Relaxed surfaces of HfIn3Mg2 (P4/mmm)

Miller indices refer to the conventional cell with roughly a = 3.1 Å, c = 12.9 Å. A slab's termination, or an adsorbate's site, needn't be the most stable one. Unless it was free, the lattice is the bulk crystal's, which may come from another functional.

A (001) slab (1 Hf, 3 In and 2 Mg atoms), relaxed in r2SCAN with the first 2 atoms held:
6
Lattice="3.1451 0 0 0 3.1451 0 0 0 26.1364" pbc="T T F"
In 1.573 1.573 12.008
Hf 0 0 14.209
In 1.573 1.573 7.593
Mg 0 0 9.806
In 1.573 1.573 16.36
Mg 0 0 18.564

A (001) slab (2 Hf, 6 In and 4 Mg atoms), relaxed in r2SCAN:
12
Lattice="3.1451 0 0 0 6.2901 0 0 0 28.4179" pbc="T T F"
In 1.573 4.718 7.71
Mg 0 0.003 9.856
Mg 0 3.142 9.856
In 1.573 1.573 12.018
In 1.573 4.718 12.069
Hf 0 0 14.209
Hf 0 3.145 14.209
In 1.573 1.573 16.349
In 1.573 4.718 16.4
Mg 0 3.148 18.562
Mg 0 6.287 18.562
In 1.573 1.573 20.708

A (103) slab (5 Hf, 15 In and 10 Mg atoms), relaxed in r2SCAN:
30
Lattice="3.1451 0 0 0 16.4031 0 0 0 25.3428" pbc="T T F"
In 1.573 6.553 7.338
In 1.573 0.928 7.377
Mg 0 3.677 7.417
Mg 0 9.409 7.375
In 1.573 12.132 7.47
Hf 0 14.698 7.866
Mg 0 7.44 9.948
In 1.573 4.633 9.986
In 1.573 10.178 10.011
Mg 0 1.83 10.082
Hf 0 12.842 10.248
In 1.573 15.565 10.338
Mg 0 5.529 12.516
In 1.573 8.278 12.525
In 1.573 2.774 12.671
Hf 0 10.976 12.671
Mg 0 0.019 12.827
In 1.573 13.674 12.818
In 1.573 6.387 15.004
Hf 0 9.11 15.094
Mg 0 3.718 15.261
In 1.573 11.774 15.332
In 1.573 0.916 15.356
Mg 0 14.512 15.395
Hf 0 7.254 17.477
Mg 0 1.872 17.926
In 1.573 9.82 17.873
In 1.573 4.621 17.965
Mg 0 12.543 17.968
In 1.573 15.399 18.005

A (110) slab (5 Hf, 15 In and 10 Mg atoms), relaxed in r2SCAN:
30
Lattice="4.4478 0 0 0 13.4179 0 0 0 23.8956" pbc="T T F"
In 2.224 6.709 7.269
In 2.224 2.099 7.4
Mg 0 4.266 7.387
Mg 0 9.152 7.387
In 2.224 11.319 7.4
Hf 0 0 7.7
In 0 6.709 9.578
In 0 2.25 9.73
Mg 2.224 4.472 9.656
Mg 2.224 8.946 9.656
In 0 11.168 9.73
Hf 2.224 0 9.825
Hf 0 0 11.948
In 2.224 2.269 11.948
Mg 0 4.495 11.948
In 2.224 6.709 11.948
Mg 0 8.923 11.948
In 2.224 11.149 11.948
Hf 2.224 0 14.071
In 0 2.25 14.166
Mg 2.224 4.472 14.24
Mg 2.224 8.946 14.24
In 0 11.168 14.166
In 0 6.709 14.317
Hf 0 0 16.195
In 2.224 2.099 16.495
Mg 0 4.266 16.509
Mg 0 9.152 16.509
In 2.224 11.319 16.495
In 2.224 6.709 16.627
